Relaxed structures from a DFT study of these cases:
- N on O's site near the interface of amorphous SiO2 on amorphous InGaZnO4 (model 2)
- N on O's site with added H near the interface of amorphous SiO2 on amorphous InGaZnO4 (model 2)

They can include metastable forms and reference structures, such as a clean host or a free molecule. Learned potentials proposed many of the starting structures, and made any amorphous part.

A periodic cell (Ga20HIn20NO149Si35Zn20, charge +2), relaxed in r2SCAN:
246
Lattice="11 0 0 0 11 0 0 0 26.7144" pbc="T T T"
In 10.992 9.016 0.043
In 8.403 5.839 0.119
O 3.475 9.067 0.065
Zn 9.036 1.154 0.241
O 7.005 1.477 0.181
Zn 10.736 3.524 0.603
O 7.238 3.975 0.566
O 6.642 6.92 0.737
Zn 5.882 0.184 0.92
O 6.757 9.483 0.919
O 9.739 10.525 1.001
Ga 2.544 10.495 1.082
Zn 2.689 7.551 1.193
O 9.718 7.772 1.264
Zn 2.376 2.519 1.716
O 3.942 6.233 1.739
O 4.239 0.004 1.778
O 9.59 2.408 1.847
O 1.478 9.133 1.822
O 1.049 4.052 2.012
O 9.086 5.321 2.117
O 1.636 0.816 2.164
In 8.471 9.2 2.233
Zn 10.58 0.675 2.441
Zn 10.709 6.565 2.357
In 7.897 3.428 2.571
In 5.722 6.638 2.613
O 1.47 6.799 3.001
O 3.492 3.266 3.051
In 2.814 5.203 3.186
O 6.633 1.977 3.378
Ga 4.592 10.216 3.433
O 7.473 7.616 3.463
Ga 1.691 8.553 3.633
O 8.958 10.748 3.557
In 0.028 3.517 3.729
O 6.764 5.046 3.675
O 3.591 8.697 3.74
Ga 8.505 5.966 3.848
O 6.378 10.144 3.814
Zn 4.847 2.349 4.016
Zn 1.944 0.773 4.231
O 0.182 1.572 4.286
Ga 7.398 0.627 4.405
O 9.155 4.038 4.413
O 3.884 0.574 4.477
O 4.458 6.187 4.487
O 10.055 6.75 4.458
O 0.98 9.945 4.651
Zn 10.114 0.022 5.148
O 1.539 4.568 5.087
Zn 6.935 8.646 5.138
Ga 5.778 5.099 5.364
Ga 3.765 7.638 5.504
O 1.861 7.712 5.61
O 8.644 1.273 5.662
O 4.623 3.567 5.652
O 5.051 8.937 6.025
Ga 2.785 3.516 6.078
In 0.313 6.267 6.053
O 6.737 6.737 6.181
O 8.33 9.513 6.195
O 6.181 0.924 6.26
O 2.383 1.706 6.303
In 9.021 3.181 6.388
In 4.324 0.001 6.475
O 7.082 4.225 6.47
Ga 1.157 9.418 6.486
O 10.982 10.874 6.944
O 9.639 5.244 7.078
Zn 6.117 2.664 7.226
O 4.045 6.585 7.154
Zn 7.851 0.332 7.283
Ga 7.865 5.815 7.33
O 2.731 9.851 7.323
Ga 0.867 1.413 7.383
O 10.84 2.921 7.443
Zn 5.63 7.706 7.525
O 10.987 8.278 7.538
Ga 9.187 8.846 7.633
O 2.764 3.961 7.869
O 8.027 2.224 8.164
O 1.112 6.051 8.247
Ga 2.969 5.749 8.341
O 8.537 7.326 8.458
O 4.475 0.576 8.579
Zn 10.924 4.494 8.556
Zn 3.311 2.308 8.786
O 8.439 10.113 8.844
O 5.344 3.066 8.983
O 1.603 1.334 9.078
O 7.175 5.384 9.051
O 5.525 8.715 9.083
In 3.65 9.679 9.188
Ga 0.775 7.747 9.273
O 2.666 7.763 9.665
Ga 8.59 2.678 9.831
Ga 5.708 4.648 9.819
O 3.926 5.42 9.99
Ga 8.727 6.152 9.953
Zn 9.892 10.647 10.041
O 9.49 4.367 10.127
O 0.39 9.41 10.155
In 7.127 9.036 10.316
In 5.362 1.321 10.358
O 9.978 1.562 10.354
Ga 0.771 2.033 10.538
O 10.646 6.728 10.468
O 3.56 2.377 10.871
O 1.217 3.784 11.024
O 7.267 2.196 11.079
O 3.543 10.577 11.089
Ga 3.637 7.119 11.216
O 7.988 7.26 11.241
Ga 3.113 4.15 11.337
O 6.156 10.639 11.412
O 6.034 4.866 11.589
O 8.764 9.914 11.604
In 1.593 10.064 11.712
O 5.303 7.818 11.819
Zn 10.663 4.617 11.902
N 10.765 6.581 12.004
O 1.109 1.093 12.066
O 2.799 5.773 12.288
In 7.742 0.612 12.441
O 2.774 8.373 12.403
In 9.559 8.257 12.542
In 4.542 9.624 12.728
In 6.686 6.457 12.793
Zn 6.212 3.463 12.851
O 4.047 3.559 13.008
In 2.733 1.811 13.126
Zn 1.4 7.131 13.063
O 0.381 9.195 13.379
O 6.257 1.733 13.606
H 9.95 2.626 13.576
O 9.932 3.614 13.566
O 7.588 4.751 13.774
O 2.478 10.734 13.844
O 9.145 0.944 13.856
O 8.198 7.511 13.961
In 3.41 5.118 14.251
O 5.487 10.423 14.345
O 5.223 6.332 14.403
Si 1.178 10.053 14.569
O 2.093 3.142 14.707
Si 8.794 4.197 14.684
Si 5.6 0.932 14.871
O 2.07 6.59 14.98
O 8.889 9.617 15.123
O 0.173 0.122 15.209
Si 9.558 0.109 15.167
O 4.111 1.598 15.16
Si 8.145 8.215 15.435
O 8.182 3.015 15.566
O 9.6 5.184 15.7
Si 5.295 7.273 15.747
O 4.005 8.235 15.701
O 6.58 8.224 15.83
O 1.53 9.041 15.761
Si 3.1 2.675 15.876
Si 2.481 7.787 16.046
O 6.471 1.157 16.22
O 3.966 4.075 16.176
O 9.054 0.755 16.548
Si 7.887 1.848 16.64
O 8.885 7.44 16.631
O 5.184 6.252 17.003
Si 9.294 5.952 17.125
O 2.43 2.091 17.167
Si 4.691 4.797 17.486
O 2.436 7.434 17.609
O 5.899 3.876 17.944
O 8.134 5.148 17.912
O 7.97 2.461 18.123
O 10.497 6.141 18.179
O 0.431 0.824 18.325
Si 1.714 1.805 18.579
Si 7.383 3.887 18.6
O 3.605 4.83 18.647
O 1.235 3.198 19.227
Si 2.493 7.886 19.177
O 9.771 9.752 19.288
O 2.923 9.425 19.391
O 2.824 1.061 19.497
Si 10.709 0.065 19.568
Si 10.786 6.532 19.746
O 1.049 7.531 19.783
O 3.563 7.019 20.005
O 7.37 3.958 20.199
Si 3.728 5.431 20.164
Si 2.531 10.694 20.331
O 9.8 1.131 20.394
O 0.051 5.138 20.543
O 9.612 7.401 20.458
O 0.938 10.62 20.542
Si 9.226 8.966 20.645
Si 1.169 3.962 20.657
O 5.182 5.22 20.763
O 2.58 4.686 21.006
O 7.641 9.027 21.009
Si 6.433 4.468 21.429
Si 9.326 0.569 21.845
O 0.928 2.814 21.771
O 3.24 10.777 21.761
O 7.707 0.518 21.947
O 9.796 9.964 21.854
O 5.84 3.216 22.262
O 7.237 5.502 22.336
O 5.574 9.86 22.293
Si 7.164 9.994 22.251
Si 4.329 10.648 22.938
O 9.996 1.486 22.988
Si 0.42 2.241 23.19
O 9.557 4.976 23.425
O 8.786 7.399 23.399
O 4.88 1.071 23.473
Si 5.3 2.614 23.643
Si 8.209 5.885 23.566
O 7.77 9.714 23.736
O 1.363 1.211 24.039
O 3.942 3.353 24.203
O 0.434 3.472 24.222
O 3.718 9.839 24.194
O 0.905 5.993 24.286
Si 8.823 8.671 24.401
Si 10.736 4.885 24.502
O 6.456 2.843 24.772
O 3.211 7.297 24.798
O 10.259 9.192 24.848
O 7.525 5.651 24.982
Si 3.944 8.668 25.284
Si 2.033 6.349 25.389
O 5.545 8.414 25.414
Si 1.188 1.26 25.662
Si 3.454 3.513 25.731
O 8.118 8.193 25.817
O 2.721 4.937 25.936
O 10.211 4.91 26.062
O 10.777 1.838 26.215
O 2.381 2.337 26.273
O 1.49 10.797 26.276
Si 6.371 2.936 26.391
Si 6.675 8.267 26.536
O 1.295 7.139 26.6
O 4.756 3.181 26.695

A periodic cell (Ga20HIn20NO149Si35Zn20, charge +4, net moment 2 μB), relaxed in r2SCAN:
246
Lattice="11 0 0 0 11 0 0 0 26.7144" pbc="T T T"
Zn 8.771 1.341 0.084
O 4.567 3.189 0.065
O 1.147 6.979 0.108
O 3.639 8.993 0.15
O 6.771 1.464 0.318
In 10.706 9.143 0.297
Zn 10.78 3.431 0.539
O 7.063 3.984 0.628
O 6.636 6.911 0.745
O 6.57 9.54 0.716
Ga 2.601 10.359 0.841
O 9.407 10.697 0.914
Zn 5.666 0.199 1.217
Zn 2.682 7.632 1.2
O 3.804 0.452 1.599
Zn 2.801 2.154 1.612
O 9.399 2.522 1.63
Zn 0.063 6.067 1.567
O 3.853 6.251 1.635
O 1.386 9.232 1.723
O 9.117 5.616 1.842
O 0.996 4.325 1.871
O 9.672 8.23 2.039
Zn 10.232 0.838 2.304
In 8.075 9.687 2.261
O 1.092 1.385 2.535
In 5.634 6.724 2.549
In 8.079 3.767 2.683
O 3.382 3.247 3.04
In 2.818 5.235 3.069
Ga 8.767 6.955 3.11
O 1.112 6.812 3.202
O 6.233 10.742 3.219
O 7.2 8.026 3.352
O 3.421 8.774 3.433
O 6.838 5.29 3.524
Ga 1.532 8.637 3.537
O 8.904 0.092 3.626
O 6.708 2.45 3.606
In 0.558 3.197 3.606
Ga 4.586 10.158 3.823
Zn 4.845 2.544 3.998
O 9.706 3.921 4.127
Zn 1.779 0.681 4.253
O 4.449 6.302 4.365
O 3.717 0.701 4.45
Ga 7.34 0.961 4.456
O 0.803 9.963 4.617
O 9.399 6.87 4.85
O 1.799 4.605 4.904
Ga 5.962 5.252 5.18
In 0.415 6.25 5.226
Zn 10.056 0.051 5.299
O 0.5 1.851 5.28
Zn 6.909 8.568 5.261
Ga 3.815 7.756 5.425
O 5.045 9.217 5.428
O 1.881 7.794 5.591
O 4.789 3.849 5.705
O 8.648 1.343 5.842
O 6.162 1.052 6.078
In 9.514 3.197 6.064
O 6.764 6.742 6.063
Ga 2.978 3.953 6.248
O 8.296 9.56 6.181
O 7.6 4.291 6.255
Ga 8.521 5.99 6.354
In 4.196 0.482 6.497
Ga 1.172 9.44 6.495
O 10.277 5.237 6.668
O 2.75 2.2 6.858
O 4.184 6.855 7.027
O 0.088 10.894 7.036
Zn 6.381 2.925 7.061
O 2.839 9.973 7.084
Zn 7.756 0.241 7.267
Ga 0.897 1.553 7.3
O 10.912 8.325 7.516
Ga 9.074 8.708 7.596
O 2.231 4.875 7.722
O 10.623 2.836 7.84
Zn 5.953 6.987 7.893
O 8.575 6.954 8.046
Zn 0.31 4.594 8.23
Ga 3.057 6.391 8.352
O 7.546 1.783 8.494
O 4.541 0.533 8.559
O 5.247 3.166 8.635
Zn 3.35 2.296 8.892
O 5.552 8.572 8.937
O 8.348 9.836 8.875
O 6.564 5.52 9.045
In 3.74 9.614 8.98
O 1.641 1.374 9.083
O 2.331 7.939 9.082
Ga 0.523 7.929 9.206
O 0.107 6.136 9.489
Ga 8.245 5.905 9.613
Ga 8.601 2.561 9.769
In 5.856 1.417 9.866
O 3.991 5.961 9.886
Ga 5.235 4.52 9.97
O 9.064 4.312 10.185
Zn 9.581 10.566 10.168
O 9.915 1.417 10.275
H 0.352 5.811 10.367
In 6.926 8.942 10.41
Ga 0.664 1.925 10.492
O 3.85 3.195 10.616
O 10.947 9.058 10.568
O 3.33 10.414 10.848
O 0.866 3.714 11.02
O 8.175 7.14 11.014
O 7.357 2.187 11.203
O 5.967 10.741 11.187
Ga 4.02 6.921 11.46
Ga 2.609 3.921 11.704
O 5.893 4.87 11.726
O 8.464 9.837 11.675
In 1.544 9.998 11.704
Zn 10.05 4.127 11.902
O 5.553 7.916 11.935
O 0.928 0.982 12.054
O 10.564 6.178 12.218
O 2.88 8.199 12.202
In 9.636 8.262 12.302
O 3.045 5.629 12.416
In 7.365 0.447 12.629
In 4.413 9.807 12.593
Zn 6.766 3.438 12.662
In 6.923 6.375 12.762
N 0.213 6.024 13.306
O 2.696 3.254 13.402
O 8.21 4.628 13.45
Zn 1.857 7.126 13.432
O 0.446 8.85 13.358
O 6.098 1.993 13.661
O 10.335 3.302 13.666
O 2.485 10.419 13.71
O 8.982 0.632 13.816
O 8.42 7.445 13.823
In 1.029 1.989 13.87
O 5.705 10.56 14.035
O 5.378 6.152 14.32
In 3.596 4.881 14.357
Si 1.236 9.788 14.509
Si 9.173 3.96 14.643
Si 5.588 0.997 14.843
O 0.214 10.99 14.922
Si 9.559 10.932 15.115
O 2.39 6.433 15.208
O 4.095 1.343 15.338
O 9.098 9.402 15.285
O 8.223 2.942 15.446
Si 8.316 8.008 15.369
Si 5.415 7.138 15.648
O 4.191 8.204 15.63
O 1.647 2.435 15.721
O 6.731 8.043 15.673
O 9.854 4.894 15.79
O 1.612 8.87 15.761
O 6.601 1.031 16.108
Si 3.143 2.306 16.216
O 3.949 3.837 16.192
Si 2.713 7.744 16.152
O 9.222 0.721 16.467
Si 7.989 1.762 16.538
O 8.964 7.14 16.529
O 5.201 6.087 16.863
Si 9.429 5.722 17.146
Si 4.704 4.666 17.458
O 3.114 1.874 17.742
O 2.717 7.547 17.719
O 5.928 3.783 17.942
O 8.234 4.971 17.927
O 8.01 2.327 18.036
O 10.571 6.065 18.226
O 0.701 0.725 18.467
Si 7.424 3.728 18.575
O 3.624 4.863 18.607
Si 1.955 1.726 18.856
O 1.34 3.164 19.259
Si 2.622 7.906 19.301
O 9.824 9.725 19.336
O 3.029 9.437 19.58
Si 10.821 10.994 19.636
Si 10.873 6.516 19.77
O 1.134 7.518 19.759
O 2.826 1.077 20.056
Si 3.798 5.389 20.148
O 3.641 6.986 20.132
O 7.409 3.733 20.181
O 9.893 1.085 20.42
O 9.704 7.381 20.504
O 0.158 5.141 20.592
O 5.276 5.108 20.637
Si 2.534 10.591 20.612
Si 1.256 3.95 20.673
Si 9.277 8.936 20.692
O 0.938 10.447 20.691
O 2.687 4.63 21.027
O 7.69 8.97 21.086
Si 6.512 4.404 21.359
O 0.966 2.815 21.788
Si 9.364 0.55 21.863
O 9.806 9.938 21.926
O 7.746 0.478 22.007
O 7.362 5.551 22.091
O 3.175 10.501 22.065
Si 7.234 9.949 22.325
O 5.916 3.3 22.378
O 5.641 9.833 22.437
O 9.996 1.51 22.999
Si 4.398 10.62 23.077
Si 0.427 2.25 23.179
O 9.508 4.878 23.397
Si 8.206 5.863 23.417
O 8.892 7.344 23.438
O 4.877 1.111 23.45
Si 5.28 2.647 23.687
O 7.839 9.648 23.827
O 1.342 1.192 24.035
O 3.887 3.352 24.227
O 0.475 3.492 24.223
O 0.757 6.057 24.367
O 3.865 9.908 24.438
Si 10.672 4.853 24.482
Si 8.884 8.589 24.466
O 7.34 5.616 24.736
O 6.352 2.835 24.904
O 3.001 7.368 24.936
O 10.305 9.079 25.022
O 5.544 8.124 25.341
Si 3.999 8.585 25.318
Si 1.883 6.331 25.477
Si 1.086 1.259 25.633
Si 3.331 3.505 25.724
O 2.601 4.925 25.929
O 8.167 8.064 25.89
O 10.104 4.857 26.036
O 10.649 1.812 26.121
O 2.262 2.323 26.279
O 1.347 10.824 26.337
Si 6.187 2.906 26.513
Si 6.658 8.222 26.494
In 8.138 5.618 26.584

A periodic cell (Ga20HIn20NO149Si35Zn20, charge +2), relaxed in r2SCAN:
246
Lattice="11 0 0 0 11 0 0 0 26.7144" pbc="T T T"
In 10.987 9.015 0.045
In 8.388 5.827 0.102
O 3.483 9.052 0.084
Zn 9.029 1.155 0.235
O 6.999 1.472 0.164
Zn 10.732 3.525 0.595
O 7.234 3.967 0.552
O 6.638 6.91 0.735
Zn 5.882 0.177 0.907
O 6.761 9.478 0.909
O 9.733 10.528 0.992
Ga 2.543 10.491 1.08
Zn 2.681 7.542 1.2
O 9.717 7.781 1.271
Zn 2.371 2.519 1.711
O 3.941 6.221 1.73
O 4.239 0.01 1.766
O 9.585 2.412 1.839
O 1.47 9.136 1.817
O 1.046 4.055 2.001
O 9.078 5.323 2.107
O 1.634 0.815 2.156
In 8.468 9.204 2.234
Zn 10.705 6.562 2.349
Zn 10.58 0.677 2.43
In 7.895 3.432 2.564
In 5.717 6.632 2.61
O 1.47 6.8 2.986
O 3.476 3.259 3.06
In 2.81 5.202 3.179
O 6.633 1.978 3.362
Ga 4.595 10.216 3.418
O 7.468 7.614 3.458
O 8.957 10.755 3.548
Ga 1.685 8.555 3.624
In 0.026 3.522 3.72
O 6.764 5.044 3.673
O 3.589 8.698 3.724
Ga 8.504 5.969 3.842
O 6.382 10.146 3.795
Zn 4.851 2.351 4.003
Zn 1.948 0.782 4.222
O 0.182 1.577 4.272
Ga 7.396 0.633 4.398
O 9.158 4.048 4.41
O 3.891 0.574 4.461
O 4.46 6.189 4.474
O 10.055 6.751 4.453
O 0.978 9.952 4.635
Zn 10.116 0.029 5.132
O 1.535 4.576 5.075
Zn 6.931 8.646 5.124
Ga 5.779 5.102 5.361
Ga 3.763 7.644 5.484
O 8.651 1.286 5.646
O 4.63 3.569 5.638
O 1.857 7.716 5.592
Ga 2.788 3.519 6.049
O 5.055 8.94 6.008
In 0.307 6.27 6.052
O 6.191 0.926 6.234
O 6.736 6.734 6.183
O 8.33 9.513 6.171
O 2.378 1.711 6.264
In 9.032 3.192 6.383
In 4.333 0.004 6.455
O 7.084 4.228 6.473
Ga 1.155 9.422 6.467
O 10.979 10.874 6.929
O 9.634 5.254 7.106
O 4.045 6.588 7.124
Zn 6.132 2.658 7.224
Zn 7.862 0.336 7.262
Ga 7.847 5.807 7.346
O 2.733 9.856 7.296
Ga 0.873 1.413 7.357
O 10.855 2.929 7.434
Zn 5.62 7.711 7.512
O 10.978 8.269 7.51
Ga 9.181 8.84 7.607
O 2.779 3.962 7.84
O 8.04 2.222 8.144
O 1.13 6.056 8.231
Ga 2.987 5.745 8.317
O 8.5 7.345 8.463
O 4.498 0.583 8.554
Zn 10.96 4.489 8.566
Zn 3.328 2.32 8.755
O 8.438 10.113 8.815
O 1.632 1.309 9.036
O 5.399 3.063 8.99
O 7.171 5.378 9.086
O 5.499 8.689 9.088
Ga 0.786 7.757 9.241
In 3.644 9.708 9.168
O 2.671 7.79 9.64
Ga 8.628 2.67 9.799
Ga 5.697 4.642 9.853
Ga 8.741 6.151 9.942
O 3.941 5.442 9.964
Zn 9.898 10.634 10.01
O 9.494 4.366 10.133
O 0.411 9.423 10.109
O 10.008 1.545 10.274
In 7.139 9.013 10.264
In 5.328 1.341 10.376
O 10.632 6.759 10.427
Ga 0.793 2.021 10.482
O 3.56 2.426 10.783
O 1.191 3.801 10.912
O 7.331 2.204 11.088
O 3.543 10.605 11.073
Ga 3.656 7.139 11.169
O 7.98 7.237 11.237
Ga 3.059 4.143 11.325
O 6.152 10.632 11.349
O 8.761 9.874 11.563
O 5.934 4.817 11.668
In 1.592 10.059 11.685
O 5.311 7.813 11.835
Zn 10.692 4.641 11.864
O 1.077 1.075 12.015
N 10.77 6.601 11.956
O 2.804 5.819 12.236
In 7.703 0.534 12.428
O 2.785 8.396 12.374
In 9.536 8.235 12.549
Zn 6.73 3.416 12.681
In 4.543 9.639 12.7
In 6.709 6.434 12.773
O 3.689 3.529 13.032
Zn 1.402 7.149 13.008
In 2.572 1.779 13.223
O 0.357 9.167 13.354
O 6.164 1.808 13.484
O 7.984 4.732 13.52
O 10.359 3.792 13.736
O 2.428 10.711 13.845
O 9.011 0.874 13.872
O 8.174 7.497 13.989
H 0.153 3.473 14.228
In 3.468 5.194 14.191
O 5.472 10.509 14.295
O 5.313 6.28 14.42
Si 1.125 10.028 14.554
Si 9.024 4.234 14.663
Si 5.556 1.038 14.787
O 1.819 2.95 14.857
O 2.057 6.577 14.945
O 4.053 1.657 15.131
O 0.123 0.107 15.177
Si 9.506 0.092 15.165
O 8.891 9.583 15.17
O 8.274 3.072 15.47
Si 8.12 8.207 15.463
O 3.983 8.209 15.611
Si 5.287 7.27 15.741
O 1.492 9.019 15.745
O 9.645 5.231 15.783
O 6.549 8.243 15.842
Si 3 2.665 15.905
Si 2.462 7.777 16.011
O 6.463 1.296 16.104
O 3.824 4.116 16.137
O 9.022 0.777 16.535
Si 7.9 1.92 16.548
O 8.834 7.456 16.684
O 5.107 6.26 16.993
Si 9.255 5.98 17.187
O 2.543 2.079 17.286
Si 4.608 4.797 17.45
O 2.441 7.45 17.581
O 5.836 3.876 17.86
O 8.05 5.198 17.92
O 7.954 2.525 18.035
O 10.448 6.145 18.245
O 0.45 0.84 18.357
Si 1.731 1.817 18.647
Si 7.308 3.905 18.553
O 3.57 4.828 18.653
Si 2.486 7.901 19.153
O 1.227 3.221 19.255
O 9.754 9.768 19.304
O 2.9 9.444 19.373
Si 10.7 0.075 19.584
O 2.806 1.081 19.608
Si 10.78 6.55 19.794
O 1.05 7.538 19.77
O 3.562 7.038 19.975
O 7.289 3.924 20.152
Si 3.716 5.451 20.161
O 9.793 1.146 20.409
Si 2.507 10.675 20.367
O 9.622 7.429 20.513
O 0.05 5.16 20.593
O 0.914 10.598 20.563
Si 1.168 3.984 20.687
Si 9.218 8.99 20.669
O 5.169 5.251 20.763
O 2.577 4.716 21.024
O 7.632 9.046 21.025
Si 6.408 4.462 21.409
O 0.935 2.827 21.791
O 3.209 10.699 21.799
Si 9.315 0.591 21.863
O 9.782 9.987 21.878
O 7.695 0.535 21.974
O 5.804 3.224 22.251
O 7.26 5.472 22.3
O 5.571 9.862 22.322
Si 7.16 10.006 22.274
O 9.987 1.512 23.001
Si 4.316 10.636 22.96
Si 0.418 2.251 23.204
O 9.566 4.978 23.419
O 8.764 7.395 23.388
O 4.844 1.08 23.459
Si 8.206 5.872 23.548
Si 5.274 2.618 23.634
O 7.77 9.716 23.756
O 1.357 1.21 24.042
O 3.923 3.362 24.201
O 0.441 3.479 24.24
O 3.721 9.848 24.235
O 0.905 6 24.285
Si 8.82 8.656 24.401
Si 10.737 4.893 24.503
O 6.438 2.836 24.758
O 3.211 7.295 24.804
O 10.26 9.168 24.845
O 7.514 5.63 24.959
Si 3.947 8.659 25.302
Si 2.029 6.351 25.393
O 5.548 8.4 25.415
Si 1.187 1.255 25.666
Si 3.445 3.514 25.733
O 8.12 8.165 25.816
O 2.71 4.936 25.943
O 10.205 4.917 26.06
O 10.775 1.833 26.215
O 2.377 2.334 26.274
O 1.492 10.791 26.272
Si 6.364 2.931 26.377
Si 6.677 8.257 26.536
O 1.289 7.139 26.601
O 4.75 3.18 26.69

A periodic cell (Ga20HIn20NO149Si35Zn20, charge +3, net moment 1 μB), relaxed in r2SCAN:
246
Lattice="11 0 0 0 11 0 0 0 26.7144" pbc="T T T"
Zn 8.766 1.346 0.087
O 4.549 3.204 0.067
O 1.174 7.007 0.13
O 3.6 9.017 0.121
O 6.763 1.474 0.327
In 10.689 9.137 0.306
Zn 10.778 3.434 0.508
O 7.053 3.991 0.63
O 6.555 9.549 0.715
O 6.618 6.924 0.762
Ga 2.561 10.375 0.847
O 9.389 10.697 0.906
Zn 5.648 0.198 1.211
Zn 2.736 7.662 1.244
O 3.793 0.495 1.51
Zn 2.791 2.173 1.587
O 9.42 2.522 1.626
Zn 0.067 6.077 1.56
O 3.867 6.215 1.639
O 1.324 9.274 1.723
O 1.006 4.324 1.833
O 9.118 5.616 1.824
O 9.619 8.217 2.023
Zn 10.252 0.815 2.291
In 8.06 9.691 2.272
O 1.108 1.373 2.487
In 5.603 6.763 2.591
In 8.08 3.765 2.67
O 3.374 3.218 3.054
In 2.825 5.217 3.075
Ga 8.719 6.937 3.104
O 1.115 6.812 3.17
O 3.459 8.77 3.156
O 6.242 10.722 3.21
O 7.171 8.036 3.377
In 0.531 3.191 3.544
O 6.86 5.32 3.51
Ga 1.587 8.642 3.533
O 8.918 0.098 3.617
O 6.73 2.427 3.582
Ga 4.606 10.065 3.781
Zn 4.857 2.455 3.955
O 9.711 3.979 4.09
Zn 1.829 0.726 4.238
O 3.768 0.615 4.404
O 4.435 6.273 4.42
Ga 7.354 0.945 4.464
O 0.879 9.992 4.603
O 9.368 6.883 4.841
O 1.804 4.596 4.899
O 0.44 1.849 5.179
Ga 6.014 5.206 5.181
In 0.389 6.243 5.167
Zn 10.082 0.091 5.272
Zn 6.929 8.552 5.32
O 4.989 9.109 5.391
O 1.888 7.811 5.485
O 4.851 3.765 5.624
Ga 3.789 7.646 5.566
O 8.65 1.365 5.845
In 9.539 3.216 6.02
O 6.189 0.974 6.067
Ga 3.034 3.803 6.121
O 6.706 6.734 6.119
O 8.375 9.543 6.141
O 7.607 4.308 6.214
Ga 8.516 6.018 6.371
In 4.23 0.375 6.486
Ga 1.212 9.471 6.484
O 2.753 2.01 6.608
O 10.289 5.241 6.631
Zn 6.405 2.902 7.048
O 0.116 10.926 6.992
O 3.935 6.802 7.188
O 2.875 9.881 7.151
Zn 7.784 0.264 7.293
Ga 0.95 1.557 7.26
O 0.074 8.407 7.616
Ga 9.227 8.774 7.575
O 10.685 2.846 7.749
O 2.498 4.378 7.795
Zn 5.747 7.034 7.904
O 8.702 7.024 8.009
Zn 0.401 4.563 8.169
O 4.564 0.624 8.544
O 7.524 1.864 8.493
Ga 2.834 6.114 8.489
O 5.242 3.266 8.574
Zn 3.352 2.538 8.739
O 5.596 8.745 8.77
O 8.427 9.932 8.791
O 6.549 5.584 8.927
O 1.751 1.458 9.017
O 1.021 6.147 9.027
In 3.769 9.759 9.092
Ga 0.768 7.928 9.307
Ga 8.152 6.094 9.538
Ga 8.646 2.568 9.748
O 2.626 8.046 9.657
O 9.135 4.463 9.821
In 5.765 1.584 9.937
O 3.981 5.854 9.903
Ga 5.332 4.573 9.967
O 10.012 1.465 10.115
Zn 9.697 10.604 10.097
In 6.931 9.108 10.274
H 9.879 4.649 10.425
Ga 0.756 1.933 10.456
O 0.017 9.132 10.514
O 4.093 3.095 10.71
O 1.039 3.705 10.904
O 7.994 7.298 10.912
O 3.32 10.572 10.978
O 5.981 10.837 11.147
O 7.465 2.251 11.189
Ga 3.669 7.173 11.235
Ga 2.784 3.995 11.575
O 6.182 4.841 11.634
O 8.503 9.941 11.57
O 10.441 6.481 11.654
O 5.359 8.015 11.721
In 1.522 10.018 11.786
O 0.844 0.98 12.022
In 9.575 8.302 12.237
O 3.148 5.694 12.316
O 2.798 8.345 12.472
In 7.404 0.498 12.575
N 0.246 6.044 12.64
In 6.707 6.547 12.63
In 4.443 9.834 12.575
Zn 7.068 3.514 12.735
Zn 0.31 4.173 12.754
O 2.357 3.475 13.327
Zn 1.556 7.183 13.428
O 0.29 8.966 13.414
O 6.2 2.034 13.615
O 8.312 4.559 13.737
O 8.25 7.512 13.718
O 10.405 2.972 13.89
O 2.205 10.672 13.902
In 1.176 1.689 13.974
O 5.625 10.622 14.024
O 8.721 0.298 14.057
In 3.492 5.004 14.294
O 5.31 6.241 14.282
Si 1.03 9.827 14.626
Si 5.571 1.081 14.775
Si 9.272 3.776 14.791
O 4.067 1.538 15.162
O 2.246 6.46 15.172
O 0.014 10.963 15.185
Si 8.209 7.862 15.331
Si 9.385 10.7 15.35
O 9.207 9.101 15.517
Si 5.346 7.23 15.606
O 4.079 8.242 15.589
O 6.643 8.162 15.622
O 1.681 2.533 15.732
O 8.369 2.76 15.662
O 1.493 8.859 15.802
O 10.051 4.713 15.896
O 6.429 1.088 16.142
Si 2.619 7.749 16.122
Si 3.184 2.421 16.188
O 3.97 3.954 16.152
O 8.601 6.728 16.371
O 8.922 0.394 16.716
Si 7.868 1.614 16.676
O 5.178 6.204 16.846
Si 9.453 5.586 17.135
Si 4.743 4.762 17.42
O 3.197 1.911 17.696
O 2.676 7.53 17.69
O 6.007 3.929 17.882
O 8.481 4.726 18.085
O 10.527 6.28 18.126
O 7.808 2.155 18.184
O 0.745 0.759 18.426
Si 7.424 3.648 18.633
O 3.673 4.888 18.593
Si 2.014 1.755 18.796
O 1.388 3.187 19.203
Si 2.614 7.933 19.259
O 9.864 9.76 19.313
O 3.017 9.47 19.516
Si 10.85 0.041 19.597
Si 10.853 6.58 19.7
O 1.14 7.547 19.763
O 2.875 1.104 20.003
Si 3.793 5.439 20.126
O 3.66 7.038 20.085
O 7.327 3.696 20.231
O 9.908 1.127 20.374
O 0.112 5.152 20.445
O 9.71 7.427 20.493
Si 1.237 3.993 20.599
Si 2.558 10.626 20.564
O 5.24 5.153 20.692
Si 9.299 8.986 20.668
O 0.961 10.515 20.668
O 2.638 4.717 20.978
O 7.711 9.022 21.062
Si 6.47 4.421 21.39
O 0.955 2.878 21.74
Si 9.378 0.601 21.822
O 9.825 9.993 21.898
O 7.762 0.522 21.981
O 3.206 10.519 22.011
O 7.347 5.56 22.099
Si 7.257 9.992 22.308
O 5.875 3.321 22.406
O 5.666 9.865 22.419
O 10.003 1.57 22.953
Si 0.437 2.303 23.14
Si 4.405 10.628 23.053
O 9.514 4.916 23.381
Si 8.198 5.88 23.418
O 8.859 7.37 23.43
O 4.862 1.117 23.459
Si 5.254 2.653 23.707
O 7.859 9.691 23.811
O 1.339 1.232 23.997
O 3.862 3.361 24.231
O 0.487 3.536 24.191
O 0.745 6.097 24.385
O 3.853 9.897 24.39
Si 10.67 4.884 24.476
Si 8.867 8.606 24.467
O 7.343 5.616 24.74
O 6.331 2.839 24.916
O 2.999 7.372 24.914
O 10.292 9.07 25.029
O 5.525 8.136 25.346
Si 3.98 8.598 25.304
Si 1.881 6.358 25.491
Si 1.072 1.272 25.599
Si 3.311 3.523 25.728
O 2.592 4.947 25.929
O 8.137 8.077 25.879
O 10.093 4.866 26.022
O 10.628 1.825 26.074
O 2.231 2.349 26.257
O 1.339 10.841 26.298
Si 6.171 2.912 26.526
Si 6.636 8.227 26.503
In 8.124 5.633 26.595
